Relaxed surfaces of MnTi7O16 (P2/m)

Miller indices refer to the conventional cell with roughly a = 9.1 Å, b = 5.9 Å, c = 4.6 Å, beta = 90.2°. A slab's termination, or an adsorbate's site, needn't be the most stable one. Unless it was free, the lattice is the bulk crystal's, which may come from another functional.

A (201) slab with H2O added as an adsorbate (H2Mn6O97Ti42), relaxed in r2SCAN with the first 48 atoms held:
147
Lattice="11.7711 0 0 0 12.9473 0 0 0 23.7925" pbc="T T F"
O 5.883 0.004 6.218
O 11.769 0.008 6.224
O 2.947 0.072 6.199
O 8.817 0.077 6.199
O 2.942 6.388 6.187
O 8.827 6.394 6.186
O 5.884 6.473 6.171
O 11.768 6.471 6.172
O 1.468 8.508 7.216
O 4.406 8.506 7.216
O 7.362 8.504 7.221
O 10.296 8.505 7.226
O 1.467 10.929 7.239
O 4.403 10.927 7.224
O 7.36 10.924 7.218
O 10.303 10.926 7.228
Ti 1.489 0.014 7.267
Ti 4.422 0.012 7.305
Ti 7.338 0.006 7.305
Ti 10.271 0.009 7.268
O 1.434 2.049 7.274
O 7.319 2.048 7.27
O 10.333 2.046 7.274
O 4.449 2.051 7.266
O 1.431 4.419 7.27
O 4.451 4.422 7.274
O 7.316 4.42 7.27
O 10.336 4.417 7.269
Ti 1.463 6.47 7.258
Ti 4.428 6.472 7.262
Ti 7.347 6.467 7.267
Ti 10.305 6.464 7.259
Ti 2.942 3.248 7.521
Mn 5.884 3.234 7.504
Ti 8.824 3.239 7.522
Mn 11.769 3.232 7.501
Ti 2.94 9.719 7.544
Ti 5.883 9.711 7.51
Ti 8.826 9.714 7.544
Ti 11.769 9.708 7.531
O 2.942 0.014 8.724
O 0.001 6.478 8.707
O 2.932 6.486 8.711
O 5.886 6.48 8.702
O 8.827 6.471 8.709
O 5.884 12.942 8.748
O 8.834 12.936 8.722
O 11.769 -0.001 8.769
O 2.934 3.197 9.342
O 5.884 3.222 9.287
O 8.834 3.199 9.344
O 11.766 3.225 9.298
O 5.881 9.714 9.333
O 0 9.707 9.37
O 2.932 9.737 9.365
O 8.832 9.748 9.364
Mn 11.768 0.007 10.573
Ti 8.804 0.111 10.628
O 1.42 1.28 10.637
O 4.463 1.283 10.642
O 7.305 1.277 10.644
O 10.344 1.28 10.639
Ti 4.417 3.142 10.579
Ti 1.43 3.177 10.637
Ti 7.35 3.33 10.58
Ti 10.331 3.301 10.642
O 1.465 5.139 10.618
O 4.423 5.145 10.617
O 7.356 5.151 10.615
O 10.293 5.151 10.623
Ti 2.956 6.363 10.621
Ti 5.868 6.499 10.645
Ti 11.765 6.466 10.631
Ti 8.829 6.597 10.63
O 1.469 7.795 10.648
O 4.401 7.785 10.642
O 7.353 7.802 10.635
O 10.31 7.802 10.643
Ti 10.292 9.801 10.649
O 1.419 11.663 10.621
O 4.456 11.667 10.631
O 7.307 11.676 10.635
O 10.354 11.659 10.621
Ti 2.927 12.835 10.627
Mn 5.885 12.943 10.632
Ti 1.473 9.63 10.652
Ti 4.465 9.671 10.695
Ti 7.297 9.79 10.696
O 2.953 3.217 11.859
O 5.884 3.236 11.871
O 8.81 3.213 11.864
O 0 3.253 11.904
O 5.881 9.724 11.885
O 2.943 9.751 11.913
O 8.822 9.753 11.914
O -0.001 9.721 11.965
O -0.001 12.897 12.426
O 0.005 6.441 12.562
O 2.929 6.456 12.567
O 5.889 6.465 12.56
O 8.828 6.46 12.559
O 2.953 12.906 12.588
O 5.881 12.924 12.561
O 8.823 12.893 12.585
Ti 2.947 3.191 13.686
Ti 8.819 3.187 13.693
Ti 5.884 3.257 13.708
Ti 2.958 9.692 13.744
Ti 8.807 9.685 13.745
O 1.511 1.968 13.841
O 10.266 1.968 13.849
Mn 11.769 9.711 13.757
Ti 11.761 3.244 13.884
O 4.413 2.011 14.025
O 7.352 2.007 14.018
O 4.418 4.431 14.014
O 7.35 4.429 14.018
O 10.276 4.41 14.027
Ti 1.464 6.485 14.005
Ti 4.407 6.477 14.01
Ti 7.356 6.474 14.009
Ti 10.305 6.482 14.003
O 1.421 8.522 14.015
O 4.388 8.503 14.033
O 7.377 8.503 14.036
O 10.346 8.521 14.008
Mn 5.882 9.707 13.99
O 1.408 10.916 14.004
O 10.36 10.912 14.009
Ti 1.56 12.911 14.034
Ti 4.441 12.914 13.979
Ti 7.322 12.91 13.979
Ti 10.203 12.902 14.031
O 1.488 4.396 14.088
O 4.381 10.907 14.089
O 7.382 10.905 14.085
O 11.769 0.14 15.047
O 11.767 6.434 15.095
O 2.932 6.493 15.095
O 5.883 6.471 15.091
O 8.838 6.495 15.088
O 2.943 12.939 15.133
O 5.884 12.934 15.087
O 8.821 12.934 15.128
H 11.722 1.656 15.851
O 11.675 2.652 15.935
H 0.595 2.938 16.541

A (201) slab with H2O added as an adsorbate (H2Mn6O97Ti42), relaxed in r2SCAN with the first 48 atoms held:
147
Lattice="11.7711 0 0 0 12.9473 0 0 0 23.7925" pbc="T T F"
O 5.883 0.004 6.218
O 11.769 0.008 6.224
O 2.947 0.072 6.199
O 8.817 0.077 6.199
O 2.942 6.388 6.187
O 8.827 6.394 6.186
O 5.884 6.473 6.171
O 11.768 6.471 6.172
O 1.468 8.508 7.216
O 4.406 8.506 7.216
O 7.362 8.504 7.221
O 10.296 8.505 7.226
O 1.467 10.929 7.239
O 4.403 10.927 7.224
O 7.36 10.924 7.218
O 10.303 10.926 7.228
Ti 1.489 0.014 7.267
Ti 4.422 0.012 7.305
Ti 7.338 0.006 7.305
Ti 10.271 0.009 7.268
O 1.434 2.049 7.274
O 7.319 2.048 7.27
O 10.333 2.046 7.274
O 4.449 2.051 7.266
O 1.431 4.419 7.27
O 4.451 4.422 7.274
O 7.316 4.42 7.27
O 10.336 4.417 7.269
Ti 1.463 6.47 7.258
Ti 4.428 6.472 7.262
Ti 7.347 6.467 7.267
Ti 10.305 6.464 7.259
Ti 2.942 3.248 7.521
Mn 5.884 3.234 7.504
Ti 8.824 3.239 7.522
Mn 11.769 3.232 7.501
Ti 2.94 9.719 7.544
Ti 5.883 9.711 7.51
Ti 8.826 9.714 7.544
Ti 11.769 9.708 7.531
O 2.942 0.014 8.724
O 0.001 6.478 8.707
O 2.932 6.486 8.711
O 5.886 6.48 8.702
O 8.827 6.471 8.709
O 5.884 12.942 8.748
O 8.834 12.936 8.722
O 11.769 -0.001 8.769
O 2.947 3.199 9.339
O 5.894 3.221 9.294
O 11.758 3.225 9.288
O 5.88 9.713 9.333
O 8.819 3.198 9.354
O 0.001 9.708 9.37
O 2.931 9.737 9.365
O 8.833 9.746 9.363
Mn 11.769 0.006 10.572
Ti 8.806 0.097 10.635
O 1.414 1.287 10.621
O 4.465 1.28 10.641
O 10.345 1.283 10.637
Ti 4.435 3.139 10.581
Ti 1.45 3.173 10.569
Ti 10.272 3.29 10.64
O 1.467 5.136 10.612
O 4.419 5.142 10.621
O 7.355 5.149 10.63
O 10.295 5.148 10.618
Ti 2.955 6.364 10.625
Ti 5.876 6.48 10.643
Ti 11.762 6.458 10.627
Ti 8.827 6.589 10.633
O 1.465 7.794 10.648
O 4.405 7.784 10.638
O 7.353 7.797 10.635
O 10.309 7.799 10.642
Ti 10.292 9.794 10.648
O 1.421 11.666 10.63
O 4.45 11.669 10.634
O 7.309 11.672 10.628
O 10.357 11.657 10.621
Ti 2.933 12.831 10.634
Mn 5.884 12.938 10.628
O 7.306 1.276 10.658
Ti 7.373 3.311 10.651
Ti 1.473 9.627 10.653
Ti 4.466 9.655 10.694
Ti 7.296 9.783 10.694
O 2.94 3.193 11.864
O 5.869 3.242 11.877
O 8.829 3.225 11.909
O 0.01 3.26 11.859
O 2.945 9.746 11.911
O 5.883 9.724 11.885
O 8.821 9.749 11.91
O 11.768 9.72 11.965
O 0.002 12.924 12.429
O 2.942 -0.001 12.598
O 11.766 6.433 12.563
O 2.934 6.475 12.561
O 5.888 6.471 12.562
O 8.833 6.459 12.564
O 5.879 12.904 12.552
O 8.831 12.872 12.58
Ti 0 3.216 13.688
Ti 2.941 3.241 13.693
Ti 5.871 3.215 13.711
Ti 2.956 9.693 13.742
Ti 8.816 9.688 13.741
O 10.362 1.963 13.839
Mn 0 9.715 13.756
O 7.315 1.988 13.908
Ti 8.807 3.229 13.874
Ti 7.302 12.9 13.937
O 1.459 2.002 13.983
O 4.408 2.015 14.032
O 1.487 4.425 14.026
O 4.398 4.436 14.009
O 7.348 4.424 14.017
Ti 1.462 6.476 14.003
Ti 4.408 6.486 14.008
Ti 7.354 6.494 14.01
Ti 10.311 6.482 14.009
O 1.417 8.528 14.01
O 4.394 8.509 14.041
O 7.375 8.506 14.046
O 10.347 8.521 14.011
Mn 5.884 9.713 13.993
O 1.416 10.917 13.98
O 10.342 10.912 14.002
Ti 4.418 12.915 13.99
Ti 10.222 12.915 14.038
O 10.305 4.398 14.089
O 4.382 10.91 14.082
O 7.395 10.912 14.097
Ti 1.538 12.925 14.064
O 11.756 0.022 15.035
O 5.89 -0.001 15.074
O 8.813 0.111 15.139
O -0.001 6.451 15.1
O 2.931 6.501 15.09
O 5.884 6.462 15.09
O 8.837 6.484 15.092
O 2.947 12.919 15.144
H 8.781 1.73 15.961
O 8.762 2.72 15.966
H 9.469 3.037 16.538

A (201) slab with H2O added as an adsorbate (H2Mn6O97Ti42), relaxed in r2SCAN with the first 48 atoms held:
147
Lattice="11.7711 0 0 0 12.9473 0 0 0 23.7925" pbc="T T F"
O 5.883 0.004 6.218
O 11.769 0.008 6.224
O 2.947 0.072 6.199
O 8.817 0.077 6.199
O 2.942 6.388 6.187
O 8.827 6.394 6.186
O 5.884 6.473 6.171
O 11.768 6.471 6.172
O 1.468 8.508 7.216
O 4.406 8.506 7.216
O 7.362 8.504 7.221
O 10.296 8.505 7.226
O 1.467 10.929 7.239
O 4.403 10.927 7.224
O 7.36 10.924 7.218
O 10.303 10.926 7.228
Ti 1.489 0.014 7.267
Ti 4.422 0.012 7.305
Ti 7.338 0.006 7.305
Ti 10.271 0.009 7.268
O 1.434 2.049 7.274
O 7.319 2.048 7.27
O 10.333 2.046 7.274
O 4.449 2.051 7.266
O 1.431 4.419 7.27
O 4.451 4.422 7.274
O 7.316 4.42 7.27
O 10.336 4.417 7.269
Ti 1.463 6.47 7.258
Ti 4.428 6.472 7.262
Ti 7.347 6.467 7.267
Ti 10.305 6.464 7.259
Ti 2.942 3.248 7.521
Mn 5.884 3.234 7.504
Ti 8.824 3.239 7.522
Mn 11.769 3.232 7.501
Ti 2.94 9.719 7.544
Ti 5.883 9.711 7.51
Ti 8.826 9.714 7.544
Ti 11.769 9.708 7.531
O 2.942 0.014 8.724
O 0.001 6.478 8.707
O 2.932 6.486 8.711
O 5.886 6.48 8.702
O 8.827 6.471 8.709
O 5.884 12.942 8.748
O 8.834 12.936 8.722
O 11.769 -0.001 8.769
O 2.949 3.19 9.346
O 5.885 3.216 9.295
O 8.822 3.19 9.347
O 11.77 3.221 9.29
O 5.879 9.713 9.326
O 2.93 9.735 9.358
O 8.842 9.741 9.355
O 11.77 9.701 9.369
Mn 5.885 0.001 10.637
Mn 11.767 0.008 10.586
Ti 8.815 0.104 10.629
O 1.417 1.292 10.627
O 7.307 1.282 10.649
O 10.348 1.286 10.628
Ti 1.463 3.183 10.594
Ti 4.428 3.151 10.603
Ti 7.347 3.316 10.604
Ti 10.307 3.309 10.593
O 1.473 5.123 10.603
O 4.422 5.131 10.618
O 7.355 5.137 10.616
O 10.291 5.135 10.6
Ti 2.957 6.372 10.614
Ti 0.004 6.482 10.632
Ti 5.874 6.496 10.645
Ti 8.828 6.598 10.627
O 4.403 7.777 10.647
O 7.351 7.787 10.64
O 1.423 11.673 10.613
O 4.454 11.673 10.631
O 7.307 11.683 10.629
O 10.348 11.676 10.623
Ti 2.933 12.832 10.615
O 4.46 1.287 10.651
O 1.472 7.779 10.67
O 10.312 7.79 10.67
Ti 1.426 9.643 10.705
Ti 4.46 9.672 10.668
Ti 7.311 9.802 10.668
Ti 10.34 9.807 10.711
O 0 3.247 11.885
O 2.942 3.203 11.888
O 5.889 3.225 11.894
O 8.831 3.205 11.888
O 5.882 9.722 11.859
O 2.952 9.773 11.912
O 8.807 9.768 11.891
O 0.017 9.764 11.952
O 0.004 12.931 12.417
O 2.945 6.428 12.563
O 5.885 6.431 12.566
O 8.821 6.413 12.558
O 11.769 6.351 12.552
O 2.918 12.917 12.589
O 5.878 12.922 12.557
O 8.828 12.912 12.588
Ti 2.967 3.244 13.718
Ti 5.899 3.18 13.731
Ti 8.827 3.198 13.72
Ti 11.76 3.267 13.72
Ti 3.027 9.56 13.716
Ti 8.805 9.7 13.72
O 1.47 8.488 13.882
O 10.283 8.459 13.857
Ti 1.588 0.105 14.018
O 1.468 2.029 14.008
O 4.407 2.004 14.017
O 7.371 1.991 14.028
O 10.33 1.991 13.972
O 4.43 4.41 14.047
O 7.364 4.4 14.036
Ti 4.448 6.423 14.017
Ti 1.5 6.468 13.983
Ti 7.381 6.47 14.011
Ti 10.316 6.455 13.991
O 4.445 8.457 14.016
O 7.379 8.484 14.029
Mn 11.704 9.613 14.01
Mn 5.909 9.697 13.964
O 10.299 10.879 13.988
Ti 4.463 12.86 13.984
Ti 7.359 12.89 13.981
Ti 10.247 12.887 14.049
O 1.483 4.423 14.07
O 10.297 4.407 14.081
O 4.392 10.876 14.072
O 7.369 10.904 14.07
O 1.496 10.889 14.264
O 0.026 12.912 15.002
O 5.9 6.439 15.101
O 2.947 6.484 15.086
O 8.85 6.468 15.089
O 0.009 6.556 15.082
O 2.961 12.942 15.13
O 5.891 12.932 15.082
O 8.828 12.925 15.126
H 1.379 10.931 15.233
O 11.712 9.507 15.793
H 0.043 8.567 16.022

A (201) slab with H2O added as an adsorbate (H2Mn6O97Ti42), relaxed in r2SCAN with the first 48 atoms held:
147
Lattice="11.7711 0 0 0 12.9473 0 0 0 23.7925" pbc="T T F"
O 5.883 0.004 6.218
O 11.769 0.008 6.224
O 2.947 0.072 6.199
O 8.817 0.077 6.199
O 2.942 6.388 6.187
O 8.827 6.394 6.186
O 5.884 6.473 6.171
O 11.768 6.471 6.172
O 1.468 8.508 7.216
O 4.406 8.506 7.216
O 7.362 8.504 7.221
O 10.296 8.505 7.226
O 1.467 10.929 7.239
O 4.403 10.927 7.224
O 7.36 10.924 7.218
O 10.303 10.926 7.228
Ti 1.489 0.014 7.267
Ti 4.422 0.012 7.305
Ti 7.338 0.006 7.305
Ti 10.271 0.009 7.268
O 1.434 2.049 7.274
O 7.319 2.048 7.27
O 10.333 2.046 7.274
O 4.449 2.051 7.266
O 1.431 4.419 7.27
O 4.451 4.422 7.274
O 7.316 4.42 7.27
O 10.336 4.417 7.269
Ti 1.463 6.47 7.258
Ti 4.428 6.472 7.262
Ti 7.347 6.467 7.267
Ti 10.305 6.464 7.259
Ti 2.942 3.248 7.521
Mn 5.884 3.234 7.504
Ti 8.824 3.239 7.522
Mn 11.769 3.232 7.501
Ti 2.94 9.719 7.544
Ti 5.883 9.711 7.51
Ti 8.826 9.714 7.544
Ti 11.769 9.708 7.531
O 2.942 0.014 8.724
O 0.001 6.478 8.707
O 2.932 6.486 8.711
O 5.886 6.48 8.702
O 8.827 6.471 8.709
O 5.884 12.942 8.748
O 8.834 12.936 8.722
O 11.769 -0.001 8.769
O 2.946 3.206 9.348
O 5.884 3.233 9.297
O 8.822 3.207 9.349
O 11.768 3.24 9.292
O 5.883 9.725 9.325
O 2.928 9.749 9.357
O 11.767 9.722 9.371
O 8.842 9.757 9.358
Mn 5.886 0.006 10.634
Mn 11.768 0.014 10.575
Ti 8.808 0.114 10.626
O 1.416 1.299 10.608
O 4.47 1.294 10.634
O 7.305 1.289 10.635
O 10.344 1.297 10.611
Ti 1.461 3.18 10.599
Ti 4.424 3.151 10.608
Ti 7.344 3.323 10.606
Ti 10.307 3.306 10.6
O 1.466 5.135 10.632
O 4.416 5.14 10.637
O 7.359 5.146 10.631
O 10.296 5.147 10.629
Ti 2.954 6.373 10.623
Ti 5.874 6.498 10.645
Ti 11.767 6.482 10.631
Ti 8.827 6.605 10.629
O 1.47 7.79 10.628
O 4.408 7.782 10.624
O 7.348 7.796 10.622
O 10.308 7.797 10.632
O 1.421 11.679 10.649
O 4.451 11.68 10.646
O 7.315 11.688 10.647
Ti 2.933 12.836 10.628
Ti 1.447 9.633 10.673
Ti 4.464 9.663 10.672
Ti 7.305 9.798 10.677
Ti 10.318 9.805 10.689
O 10.352 11.675 10.655
O 2.939 3.188 11.891
O 5.886 3.232 11.897
O 8.829 3.203 11.89
O 11.768 3.239 11.889
O 2.955 9.721 11.883
O 5.881 9.726 11.863
O 8.808 9.722 11.888
O 0.008 9.683 11.963
O -0.001 0.083 12.429
O 5.883 0.007 12.562
O 8.825 0.043 12.592
O 2.949 0.06 12.59
O 0.001 6.478 12.565
O 2.923 6.511 12.565
O 5.885 6.474 12.56
O 8.828 6.485 12.562
Ti 2.948 3.237 13.726
Ti 5.886 3.248 13.737
Ti 8.824 3.236 13.725
Ti 0 3.298 13.73
Ti 2.965 9.708 13.707
Ti 8.813 9.701 13.721
O 1.473 10.977 13.816
O 10.305 10.977 13.801
Mn 11.768 9.802 13.858
Ti 1.567 0.02 14.037
Ti 10.204 0.018 14.038
O 1.441 2.028 14.037
O 10.328 2.026 14.031
O 4.403 4.45 14.012
O 7.365 4.447 14.024
O 1.486 4.454 14.034
O 10.29 4.451 14.038
Ti 1.477 6.537 14.009
Ti 4.423 6.514 14.01
Ti 7.369 6.51 14.009
Ti 10.317 6.535 14.01
O 4.408 8.523 14.03
O 7.365 8.523 14.031
O 10.328 8.572 14.022
Mn 5.887 9.732 13.967
Ti 4.445 12.928 13.98
Ti 7.328 12.92 13.982
O 4.415 2.038 14.061
O 7.36 2.036 14.05
O 1.445 8.589 14.089
O 4.386 10.934 14.057
O 7.382 10.934 14.056
O 5.885 0.015 15.088
O 0.003 6.493 15.099
O 2.939 6.514 15.094
O 5.887 6.477 15.091
O 8.84 6.519 15.091
O 0.001 12.793 15.056
O 2.949 12.926 15.135
O 8.822 12.93 15.134
O 11.676 10.243 15.804
H 11.754 11.249 15.761
H 0.648 9.892 16.31

A (201) slab with NH3 added as an adsorbate (H3Mn6NO96Ti42), relaxed in r2SCAN with the first 48 atoms held:
148
Lattice="11.7711 0 0 0 12.9473 0 0 0 23.7925" pbc="T T F"
O 5.883 0.004 6.218
O 11.769 0.008 6.224
O 2.947 0.072 6.199
O 8.817 0.077 6.199
O 2.942 6.388 6.187
O 8.827 6.394 6.186
O 5.884 6.473 6.171
O 11.768 6.471 6.172
O 1.468 8.508 7.216
O 4.406 8.506 7.216
O 7.362 8.504 7.221
O 10.296 8.505 7.226
O 1.467 10.929 7.239
O 4.403 10.927 7.224
O 7.36 10.924 7.218
O 10.303 10.926 7.228
Ti 1.489 0.014 7.267
Ti 4.422 0.012 7.305
Ti 7.338 0.006 7.305
Ti 10.271 0.009 7.268
O 1.434 2.049 7.274
O 7.319 2.048 7.27
O 10.333 2.046 7.274
O 4.449 2.051 7.266
O 1.431 4.419 7.27
O 4.451 4.422 7.274
O 7.316 4.42 7.27
O 10.336 4.417 7.269
Ti 1.463 6.47 7.258
Ti 4.428 6.472 7.262
Ti 7.347 6.467 7.267
Ti 10.305 6.464 7.259
Ti 2.942 3.248 7.521
Mn 5.884 3.234 7.504
Ti 8.824 3.239 7.522
Mn 11.769 3.232 7.501
Ti 2.94 9.719 7.544
Ti 5.883 9.711 7.51
Ti 8.826 9.714 7.544
Ti 11.769 9.708 7.531
O 2.942 0.014 8.724
O 0.001 6.478 8.707
O 2.932 6.486 8.711
O 5.886 6.48 8.702
O 8.827 6.471 8.709
O 5.884 12.942 8.748
O 8.834 12.936 8.722
O 11.769 -0.001 8.769
O 2.959 3.204 9.342
O 5.885 3.229 9.301
O 8.81 3.204 9.343
O 11.768 3.232 9.283
O 5.882 9.72 9.333
O 2.931 9.742 9.364
O 11.769 9.713 9.37
O 8.834 9.752 9.364
Mn 11.768 0.012 10.574
Ti 8.804 0.113 10.634
O 1.414 1.29 10.613
O 4.462 1.278 10.646
O 7.305 1.278 10.645
O 10.347 1.288 10.617
Ti 4.459 3.138 10.647
Ti 1.471 3.179 10.57
Ti 7.313 3.322 10.646
Ti 10.298 3.303 10.569
O 1.466 5.136 10.621
O 10.294 5.147 10.617
O 4.419 5.152 10.639
O 7.359 5.158 10.639
Ti 2.956 6.368 10.62
Ti 5.87 6.492 10.642
Ti 11.764 6.478 10.629
Ti 8.822 6.597 10.626
O 1.465 7.798 10.641
O 4.402 7.788 10.629
O 7.355 7.803 10.626
O 10.31 7.802 10.638
Ti 10.291 9.804 10.65
O 1.418 11.667 10.633
O 4.452 11.668 10.64
O 7.312 11.677 10.641
O 10.355 11.662 10.633
Ti 2.933 12.838 10.634
Mn 5.885 12.943 10.635
Ti 1.473 9.638 10.651
Ti 4.466 9.665 10.693
Ti 7.297 9.791 10.695
O 2.934 3.186 11.863
O 5.885 3.231 11.907
O 8.835 3.195 11.863
O 11.768 3.241 11.862
O 2.946 9.742 11.911
O 5.881 9.72 11.884
O 8.819 9.745 11.912
O 11.77 9.715 11.963
O -0.001 0.004 12.427
O 2.942 0.004 12.59
O 0 6.448 12.564
O 2.931 6.495 12.565
O 5.889 6.513 12.562
O 8.832 6.482 12.563
O 5.884 12.927 12.559
O 8.83 12.933 12.588
Ti 2.938 3.224 13.686
Ti 8.831 3.221 13.686
Ti 11.77 3.25 13.695
Ti 2.95 9.702 13.742
Ti 8.814 9.697 13.743
Mn 11.768 9.72 13.753
Ti 5.887 3.251 13.915
O 1.445 2.006 13.976
O 4.387 2.022 14.035
O 7.378 2.02 14.028
O 10.317 2.004 13.972
O 1.475 4.428 14.03
O 7.395 4.45 13.97
O 10.291 4.427 14.034
O 4.37 4.452 13.956
Ti 1.456 6.489 14.005
Ti 4.396 6.504 13.994
Ti 7.357 6.503 13.995
Ti 10.304 6.485 14.009
O 1.419 8.532 14.019
O 10.345 8.53 14.016
Mn 5.881 9.718 13.989
O 1.42 10.92 13.974
O 10.345 10.917 13.976
Ti 4.43 12.917 13.976
Ti 7.328 12.91 13.973
O 4.393 8.513 14.064
O 7.37 8.512 14.065
O 4.382 10.917 14.077
O 7.38 10.915 14.077
Ti 1.541 12.933 14.064
Ti 10.219 12.929 14.06
O 11.768 0.009 15.038
O 5.883 0.028 15.085
O 5.88 6.396 15.093
O 2.934 6.491 15.094
O 8.83 6.501 15.092
O 11.767 6.456 15.1
O 2.953 12.931 15.14
O 8.811 12.93 15.136
N 5.871 3.468 16.101
H 5.794 4.473 16.265
H 5.091 2.993 16.541
H 6.719 3.133 16.545

A (201) slab with NH3 added as an adsorbate (H3Mn6NO96Ti42), relaxed in r2SCAN with the first 48 atoms held:
148
Lattice="11.7711 0 0 0 12.9473 0 0 0 23.7925" pbc="T T F"
O 5.883 0.004 6.218
O 11.769 0.008 6.224
O 2.947 0.072 6.199
O 8.817 0.077 6.199
O 2.942 6.388 6.187
O 8.827 6.394 6.186
O 5.884 6.473 6.171
O 11.768 6.471 6.172
O 1.468 8.508 7.216
O 4.406 8.506 7.216
O 7.362 8.504 7.221
O 10.296 8.505 7.226
O 1.467 10.929 7.239
O 4.403 10.927 7.224
O 7.36 10.924 7.218
O 10.303 10.926 7.228
Ti 1.489 0.014 7.267
Ti 4.422 0.012 7.305
Ti 7.338 0.006 7.305
Ti 10.271 0.009 7.268
O 1.434 2.049 7.274
O 7.319 2.048 7.27
O 10.333 2.046 7.274
O 4.449 2.051 7.266
O 1.431 4.419 7.27
O 4.451 4.422 7.274
O 7.316 4.42 7.27
O 10.336 4.417 7.269
Ti 1.463 6.47 7.258
Ti 4.428 6.472 7.262
Ti 7.347 6.467 7.267
Ti 10.305 6.464 7.259
Ti 2.942 3.248 7.521
Mn 5.884 3.234 7.504
Ti 8.824 3.239 7.522
Mn 11.769 3.232 7.501
Ti 2.94 9.719 7.544
Ti 5.883 9.711 7.51
Ti 8.826 9.714 7.544
Ti 11.769 9.708 7.531
O 2.942 0.014 8.724
O 0.001 6.478 8.707
O 2.932 6.486 8.711
O 5.886 6.48 8.702
O 8.827 6.471 8.709
O 5.884 12.942 8.748
O 8.834 12.936 8.722
O 11.769 -0.001 8.769
O 2.946 3.201 9.348
O 5.884 3.227 9.296
O 8.821 3.202 9.348
O 11.768 3.233 9.292
O 5.882 9.72 9.326
O -0.001 9.713 9.369
O 2.927 9.742 9.357
O 8.839 9.75 9.356
Mn 5.886 0.004 10.635
Mn 11.767 0.011 10.576
Ti 8.809 0.107 10.63
O 1.414 1.295 10.617
O 4.467 1.291 10.641
O 7.307 1.288 10.642
O 10.344 1.294 10.62
Ti 4.424 3.147 10.607
Ti 1.461 3.176 10.598
Ti 7.344 3.319 10.606
Ti 10.305 3.303 10.598
O 1.466 5.132 10.623
O 4.418 5.139 10.63
O 7.357 5.145 10.628
O 10.295 5.143 10.62
Ti 2.952 6.37 10.622
Ti 5.872 6.493 10.648
Ti 11.767 6.476 10.63
Ti 8.826 6.601 10.628
O 1.47 7.786 10.649
O 4.404 7.78 10.634
O 7.351 7.795 10.631
O 10.308 7.794 10.643
O 1.418 11.676 10.637
O 4.455 11.678 10.639
O 7.312 11.685 10.64
O 10.35 11.675 10.639
Ti 2.933 12.83 10.631
Ti 1.439 9.634 10.685
Ti 4.462 9.663 10.67
Ti 7.304 9.797 10.671
Ti 10.328 9.805 10.686
O 2.939 3.193 11.889
O 5.885 3.233 11.896
O 8.829 3.207 11.888
O 11.767 3.24 11.887
O 2.952 9.75 11.885
O 5.883 9.722 11.863
O 8.814 9.744 11.887
O 11.77 9.713 11.956
O 11.769 0.032 12.43
O 2.943 0.02 12.594
O 8.829 0.001 12.593
O 11.77 6.434 12.565
O 2.933 6.473 12.568
O 5.888 6.465 12.564
O 8.831 6.462 12.566
O 5.883 12.945 12.56
Ti 2.947 3.226 13.724
Ti 5.885 3.24 13.735
Ti 8.822 3.224 13.722
Ti 11.77 3.262 13.726
Ti 2.967 9.706 13.706
Ti 8.801 9.7 13.708
Mn -0.001 9.735 13.903
O 1.461 10.932 13.939
O 10.308 10.929 13.94
O 1.448 2.011 14.013
O 7.361 2.023 14.041
O 10.319 2.008 14.004
O 4.405 4.437 14.023
O 7.362 4.435 14.031
Ti 1.469 6.499 14.001
Ti 4.411 6.499 14.014
Ti 7.357 6.495 14.014
Ti 10.304 6.497 14.004
O 1.46 8.534 14.007
O 4.4 8.51 14.037
O 7.368 8.509 14.039
O 10.309 8.532 14.008
Mn 5.884 9.716 13.967
Ti 4.442 12.918 13.981
Ti 7.33 12.914 13.982
O 4.412 2.026 14.05
O 1.479 4.431 14.053
O 10.293 4.429 14.059
O 4.392 10.921 14.063
O 7.377 10.919 14.063
Ti 1.558 12.94 14.058
Ti 10.214 12.935 14.055
O -0.001 12.873 15.049
O 5.886 0.003 15.087
O -0.001 6.512 15.103
O 2.932 6.499 15.099
O 5.883 6.466 15.096
O 8.838 6.502 15.098
O 2.954 12.927 15.144
O 8.816 12.929 15.142
N 0.001 9.856 15.91
H 0.007 10.854 16.13
H 0.82 9.392 16.289
H 10.948 9.403 16.291
